Relaxed structures from a DFT study of CCHC(C)CHCHCC adsorbed on Ru(0001) precovered with 3.9 O per nm²

They can include metastable forms and reference structures, such as a clean host or a free molecule. Learned potentials proposed many of the starting structures, and made any amorphous part.

A slab (C8H3O4Ru64), relaxed in rev-vdW-DF2 with the first 32 atoms held:
79
Lattice="10.8425 0 0 -5.4212 9.3898 0 0 0 25" pbc="T T F"
Ru 0 1.565 6
Ru 2.711 1.565 6
Ru 5.421 1.565 6
Ru 8.132 1.565 6
Ru -1.355 3.912 6
Ru 1.355 3.912 6
Ru 4.066 3.912 6
Ru 6.777 3.912 6
Ru -2.711 6.26 6
Ru 0 6.26 6
Ru 2.711 6.26 6
Ru 5.421 6.26 6
Ru -4.066 8.607 6
Ru -1.355 8.607 6
Ru 1.355 8.607 6
Ru 4.066 8.607 6
Ru 1.355 0.783 8.138
Ru 4.066 0.783 8.138
Ru 6.777 0.783 8.138
Ru 9.487 0.783 8.138
Ru 0 3.13 8.138
Ru 2.711 3.13 8.138
Ru 5.421 3.13 8.138
Ru 8.132 3.13 8.138
Ru -1.355 5.477 8.138
Ru 1.355 5.477 8.138
Ru 4.066 5.477 8.138
Ru 6.777 5.477 8.138
Ru -2.711 7.825 8.138
Ru 0 7.825 8.138
Ru 2.711 7.825 8.138
Ru 5.421 7.825 8.138
Ru 1.373 3.9 10.239
Ru 0.015 6.269 10.244
Ru 2.727 6.284 10.246
Ru -0.009 1.554 10.296
Ru 2.713 1.575 10.268
Ru 5.425 1.57 10.263
Ru 8.147 1.556 10.266
Ru -1.379 3.894 10.283
Ru 4.06 3.906 10.267
Ru 6.792 3.921 10.267
Ru -2.708 6.267 10.296
Ru 5.456 6.267 10.265
Ru -4.084 8.6 10.273
Ru -1.336 8.6 10.265
Ru 1.318 8.584 10.313
Ru 4.08 8.613 10.276
Ru 1.348 0.767 12.318
Ru 4.048 5.465 12.35
Ru 6.734 0.752 12.37
Ru 9.518 0.799 12.44
Ru 4.073 0.87 12.366
Ru -0.034 3.113 12.367
Ru 2.734 3.116 12.421
Ru 5.329 3.093 12.38
Ru 8.137 3.108 12.422
Ru -1.375 5.419 12.354
Ru 1.452 5.462 12.351
Ru 6.81 5.49 12.443
Ru -2.736 7.813 12.393
Ru 2.667 7.803 12.367
Ru 5.464 7.827 12.442
Ru -0.034 7.822 12.634
O 8.08 1.52 13.64
O 6.708 3.861 13.601
C 0.148 6.123 13.64
O 5.388 6.222 13.638
O 4.025 8.569 13.615
C 1.381 3.895 13.675
C -1.535 9.011 13.805
C -1.621 7.797 14.33
C 0.272 3.922 14.561
C -0.419 5.226 14.597
H 0.073 3.158 15.32
C -1.861 6.972 15.46
C -1.36 5.703 15.571
H -2.525 7.381 16.226
H -1.648 5.067 16.409

A slab (C8H3O4Ru64), relaxed in rev-vdW-DF2 with the first 32 atoms held:
79
Lattice="10.8425 0 0 -5.4212 9.3898 0 0 0 25" pbc="T T F"
Ru 0 1.565 6
Ru 2.711 1.565 6
Ru 5.421 1.565 6
Ru 8.132 1.565 6
Ru -1.355 3.912 6
Ru 1.355 3.912 6
Ru 4.066 3.912 6
Ru 6.777 3.912 6
Ru -2.711 6.26 6
Ru 0 6.26 6
Ru 2.711 6.26 6
Ru 5.421 6.26 6
Ru -4.066 8.607 6
Ru -1.355 8.607 6
Ru 1.355 8.607 6
Ru 4.066 8.607 6
Ru 1.355 0.783 8.138
Ru 4.066 0.783 8.138
Ru 6.777 0.783 8.138
Ru 9.487 0.783 8.138
Ru 0 3.13 8.138
Ru 2.711 3.13 8.138
Ru 5.421 3.13 8.138
Ru 8.132 3.13 8.138
Ru -1.355 5.477 8.138
Ru 1.355 5.477 8.138
Ru 4.066 5.477 8.138
Ru 6.777 5.477 8.138
Ru -2.711 7.825 8.138
Ru 0 7.825 8.138
Ru 2.711 7.825 8.138
Ru 5.421 7.825 8.138
Ru -0.003 1.556 10.238
Ru 2.736 1.563 10.238
Ru 5.433 1.551 10.249
Ru 8.13 1.561 10.247
Ru -2.723 6.264 10.22
Ru 2.726 6.269 10.22
Ru -1.334 3.906 10.315
Ru 1.34 3.937 10.302
Ru 4.075 3.929 10.289
Ru 6.766 3.923 10.297
Ru 0.003 6.237 10.295
Ru 5.429 6.239 10.301
Ru -4.043 8.584 10.253
Ru -1.389 8.611 10.279
Ru 1.371 8.614 10.291
Ru 4.043 8.622 10.293
Ru 1.414 0.758 12.322
Ru 2.712 3.1 12.303
Ru -0.019 7.866 12.311
Ru 6.785 0.716 12.446
Ru 4.014 0.758 12.362
Ru 9.443 0.76 12.41
Ru 8.103 3.121 12.378
Ru 5.378 3.226 12.39
Ru 4.136 5.44 12.4
Ru 6.719 5.406 12.406
Ru -1.335 5.451 12.436
Ru 2.702 7.846 12.38
Ru 5.389 7.838 12.374
Ru 1.303 5.489 12.463
Ru -2.698 7.842 12.517
Ru 0.037 3.141 12.594
C 0.107 1.448 13.641
O 5.319 1.61 13.572
O 2.796 6.282 13.6
O 8.097 1.61 13.671
O -2.773 6.152 13.651
C -4.065 8.684 13.72
C -0.023 4.845 13.852
C -0.056 3.784 14.666
C -4.67 8.976 14.95
C 0.212 0.925 14.98
H -4.638 8.318 15.824
C -0.107 3.162 15.885
C 0.015 1.766 16.072
H -0.19 3.804 16.767
H 0.06 1.373 17.089

A slab (C8H3O4Ru64), relaxed in rev-vdW-DF2 with the first 32 atoms held:
79
Lattice="10.8425 0 0 -5.4212 9.3898 0 0 0 25" pbc="T T F"
Ru 0 1.565 6
Ru 2.711 1.565 6
Ru 5.421 1.565 6
Ru 8.132 1.565 6
Ru -1.355 3.912 6
Ru 1.355 3.912 6
Ru 4.066 3.912 6
Ru 6.777 3.912 6
Ru -2.711 6.26 6
Ru 0 6.26 6
Ru 2.711 6.26 6
Ru 5.421 6.26 6
Ru -4.066 8.607 6
Ru -1.355 8.607 6
Ru 1.355 8.607 6
Ru 4.066 8.607 6
Ru 1.355 0.783 8.138
Ru 4.066 0.783 8.138
Ru 6.777 0.783 8.138
Ru 9.487 0.783 8.138
Ru 0 3.13 8.138
Ru 2.711 3.13 8.138
Ru 5.421 3.13 8.138
Ru 8.132 3.13 8.138
Ru -1.355 5.477 8.138
Ru 1.355 5.477 8.138
Ru 4.066 5.477 8.138
Ru 6.777 5.477 8.138
Ru -2.711 7.825 8.138
Ru 0 7.825 8.138
Ru 2.711 7.825 8.138
Ru 5.421 7.825 8.138
Ru 1.369 3.902 10.238
Ru 0.004 1.56 10.277
Ru 2.704 1.581 10.259
Ru 5.419 1.576 10.267
Ru 8.143 1.564 10.29
Ru -1.373 3.886 10.27
Ru 4.064 3.903 10.276
Ru 6.786 3.913 10.255
Ru -2.708 6.26 10.286
Ru 0.011 6.279 10.253
Ru 2.726 6.297 10.265
Ru 5.453 6.268 10.261
Ru -4.077 8.591 10.276
Ru -1.33 8.596 10.281
Ru 1.338 8.589 10.264
Ru 4.082 8.595 10.265
Ru 1.361 0.759 12.304
Ru -1.379 5.414 12.345
Ru 6.752 0.78 12.36
Ru 4.027 0.887 12.371
Ru 9.505 0.853 12.376
Ru 8.161 3.047 12.377
Ru -0.07 3.092 12.379
Ru 2.738 3.121 12.424
Ru 5.351 3.064 12.383
Ru 1.441 5.439 12.358
Ru 4.044 5.476 12.361
Ru 6.794 5.496 12.441
Ru -2.734 7.809 12.394
Ru 2.668 7.841 12.433
Ru 5.48 7.803 12.429
Ru -0.078 7.781 12.717
O 6.785 3.794 13.574
C 0.118 6.049 13.641
O 4.125 8.701 13.592
C 1.368 3.873 13.681
O 5.362 6.202 13.664
O 1.403 8.741 13.719
C -1.648 9.033 13.811
C -1.609 7.806 14.336
C 0.262 3.884 14.577
C -0.437 5.183 14.621
H 0.076 3.112 15.33
C -1.865 6.97 15.456
C -1.372 5.694 15.582
H -2.541 7.374 16.214
H -1.678 5.074 16.426

A slab (C8H3O4Ru64), relaxed in rev-vdW-DF2 with the first 32 atoms held:
79
Lattice="10.8425 0 0 -5.4212 9.3898 0 0 0 25" pbc="T T F"
Ru 0 1.565 6
Ru 2.711 1.565 6
Ru 5.421 1.565 6
Ru 8.132 1.565 6
Ru -1.355 3.912 6
Ru 1.355 3.912 6
Ru 4.066 3.912 6
Ru 6.777 3.912 6
Ru -2.711 6.26 6
Ru 0 6.26 6
Ru 2.711 6.26 6
Ru 5.421 6.26 6
Ru -4.066 8.607 6
Ru -1.355 8.607 6
Ru 1.355 8.607 6
Ru 4.066 8.607 6
Ru 1.355 0.783 8.138
Ru 4.066 0.783 8.138
Ru 6.777 0.783 8.138
Ru 9.487 0.783 8.138
Ru 0 3.13 8.138
Ru 2.711 3.13 8.138
Ru 5.421 3.13 8.138
Ru 8.132 3.13 8.138
Ru -1.355 5.477 8.138
Ru 1.355 5.477 8.138
Ru 4.066 5.477 8.138
Ru 6.777 5.477 8.138
Ru -2.711 7.825 8.138
Ru 0 7.825 8.138
Ru 2.711 7.825 8.138
Ru 5.421 7.825 8.138
Ru 1.37 3.908 10.249
Ru -1.349 8.611 10.244
Ru -0.02 1.56 10.273
Ru 2.721 1.555 10.264
Ru 5.411 1.562 10.278
Ru 8.156 1.565 10.264
Ru -1.367 3.906 10.29
Ru 4.069 3.902 10.264
Ru 6.785 3.928 10.277
Ru -2.727 6.253 10.275
Ru 0.025 6.25 10.274
Ru 2.711 6.258 10.277
Ru 5.445 6.258 10.279
Ru -4.098 8.612 10.251
Ru 1.362 8.609 10.29
Ru 4.067 8.614 10.267
Ru 1.336 0.779 12.305
Ru 4.09 0.84 12.414
Ru 6.75 0.767 12.364
Ru 9.52 0.817 12.443
Ru -0.026 3.143 12.369
Ru 2.793 3.08 12.384
Ru 5.354 3.09 12.385
Ru 8.148 3.106 12.438
Ru -1.309 5.48 12.384
Ru 1.367 5.495 12.401
Ru 4.06 5.463 12.355
Ru 0.049 7.808 12.382
Ru 2.638 7.776 12.383
Ru 5.435 7.828 12.437
Ru -2.754 7.881 12.369
Ru 6.815 5.505 12.571
O 8.088 1.512 13.647
O 6.702 3.796 13.642
O 3.999 8.579 13.6
C -1.401 8.681 13.648
C 1.563 3.786 13.699
O 5.299 6.239 13.681
C -2.601 6.398 13.7
C 0.428 4.355 14.151
C -0.81 7.755 14.546
C -1.515 6.464 14.611
H -0.051 8.012 15.291
C -0.224 4.536 15.427
C -1.156 5.479 15.647
H 0.079 3.852 16.226
H -1.624 5.58 16.631

A slab (C8H3O4Ru64), relaxed in rev-vdW-DF2 with the first 32 atoms held:
79
Lattice="10.8425 0 0 -5.4212 9.3898 0 0 0 25" pbc="T T F"
Ru 0 1.565 6
Ru 2.711 1.565 6
Ru 5.421 1.565 6
Ru 8.132 1.565 6
Ru -1.355 3.912 6
Ru 1.355 3.912 6
Ru 4.066 3.912 6
Ru 6.777 3.912 6
Ru -2.711 6.26 6
Ru 0 6.26 6
Ru 2.711 6.26 6
Ru 5.421 6.26 6
Ru -4.066 8.607 6
Ru -1.355 8.607 6
Ru 1.355 8.607 6
Ru 4.066 8.607 6
Ru 1.355 0.783 8.138
Ru 4.066 0.783 8.138
Ru 6.777 0.783 8.138
Ru 9.487 0.783 8.138
Ru 0 3.13 8.138
Ru 2.711 3.13 8.138
Ru 5.421 3.13 8.138
Ru 8.132 3.13 8.138
Ru -1.355 5.477 8.138
Ru 1.355 5.477 8.138
Ru 4.066 5.477 8.138
Ru 6.777 5.477 8.138
Ru -2.711 7.825 8.138
Ru 0 7.825 8.138
Ru 2.711 7.825 8.138
Ru 5.421 7.825 8.138
Ru 8.13 1.549 10.246
Ru -1.351 3.892 10.249
Ru 4.068 3.917 10.239
Ru -2.71 6.248 10.234
Ru -0.006 1.551 10.26
Ru 2.707 1.562 10.272
Ru 5.434 1.562 10.282
Ru 1.345 3.943 10.305
Ru 6.778 3.917 10.253
Ru 5.411 6.232 10.279
Ru 0.008 6.253 10.269
Ru 2.702 6.262 10.262
Ru -4.061 8.623 10.263
Ru -1.345 8.613 10.252
Ru 1.382 8.601 10.311
Ru 4.043 8.636 10.284
Ru 4.074 0.763 12.31
Ru 8.083 3.138 12.347
Ru 5.485 7.797 12.335
Ru -2.705 7.912 12.339
Ru 1.436 0.797 12.363
Ru 6.734 0.778 12.398
Ru 2.685 3.103 12.367
Ru 5.454 3.131 12.364
Ru 0.039 3.182 12.372
Ru -1.38 5.412 12.385
Ru 4.074 5.46 12.433
Ru 6.752 5.461 12.377
Ru -0.031 7.908 12.396
Ru 9.487 0.788 12.537
Ru 2.763 7.824 12.52
Ru 1.267 5.505 12.552
O 0.164 1.676 13.628
O 4.069 3.785 13.601
C -2.767 6.244 13.589
O 7.999 1.669 13.664
O 2.729 6.215 13.712
C -0.201 6.312 13.727
C 4.231 8.539 13.78
C 5.404 8.123 14.356
C -2.323 7.222 14.554
C -0.828 7.24 14.599
H -0.299 7.799 15.379
C -4.558 8.189 15.432
C -3.179 7.919 15.468
H -2.667 8.328 16.346
H -4.969 8.631 16.347

A slab (O4Ru64), relaxed in rev-vdW-DF2 with the first 32 atoms held:
68
Lattice="10.8425 0 0 -5.4212 9.3898 0 0 0 25" pbc="T T F"
Ru 0 1.565 6
Ru 2.711 1.565 6
Ru 5.421 1.565 6
Ru 8.132 1.565 6
Ru -1.355 3.912 6
Ru 1.355 3.912 6
Ru 4.066 3.912 6
Ru 6.777 3.912 6
Ru -2.711 6.26 6
Ru 0 6.26 6
Ru 2.711 6.26 6
Ru 5.421 6.26 6
Ru -4.066 8.607 6
Ru -1.355 8.607 6
Ru 1.355 8.607 6
Ru 4.066 8.607 6
Ru 1.355 0.783 8.138
Ru 4.066 0.783 8.138
Ru 6.777 0.783 8.138
Ru 9.487 0.783 8.138
Ru 0 3.13 8.138
Ru 2.711 3.13 8.138
Ru 5.421 3.13 8.138
Ru 8.132 3.13 8.138
Ru -1.355 5.477 8.138
Ru 1.355 5.477 8.138
Ru 4.066 5.477 8.138
Ru 6.777 5.477 8.138
Ru -2.711 7.825 8.138
Ru 0 7.825 8.138
Ru 2.711 7.825 8.138
Ru 5.421 7.825 8.138
Ru 6.784 3.914 10.244
Ru 1.356 8.595 10.243
Ru 0.004 1.569 10.269
Ru 2.707 1.573 10.264
Ru 5.418 1.565 10.281
Ru 8.138 1.573 10.305
Ru -1.357 3.9 10.276
Ru 1.362 3.905 10.269
Ru 4.071 3.906 10.283
Ru -2.722 6.253 10.273
Ru 0.008 6.266 10.278
Ru 2.708 6.272 10.302
Ru 5.44 6.263 10.259
Ru -4.073 8.602 10.282
Ru -1.343 8.597 10.278
Ru 4.076 8.591 10.262
Ru 1.383 0.777 12.315
Ru 4.01 0.813 12.318
Ru -0.028 3.128 12.33
Ru 2.742 3.148 12.333
Ru 1.37 5.425 12.329
Ru -1.336 5.511 12.319
Ru -2.684 7.821 12.329
Ru 6.734 0.805 12.369
Ru 9.513 0.868 12.389
Ru 5.36 3.051 12.38
Ru 8.209 3.07 12.391
Ru 3.983 5.443 12.396
Ru 6.793 5.506 12.437
Ru -0.094 7.771 12.4
Ru 2.688 7.812 12.421
Ru 5.46 7.826 12.431
O 6.801 3.798 13.555
O 5.332 6.201 13.631
O 1.238 8.62 13.576
O 4.096 8.717 13.603
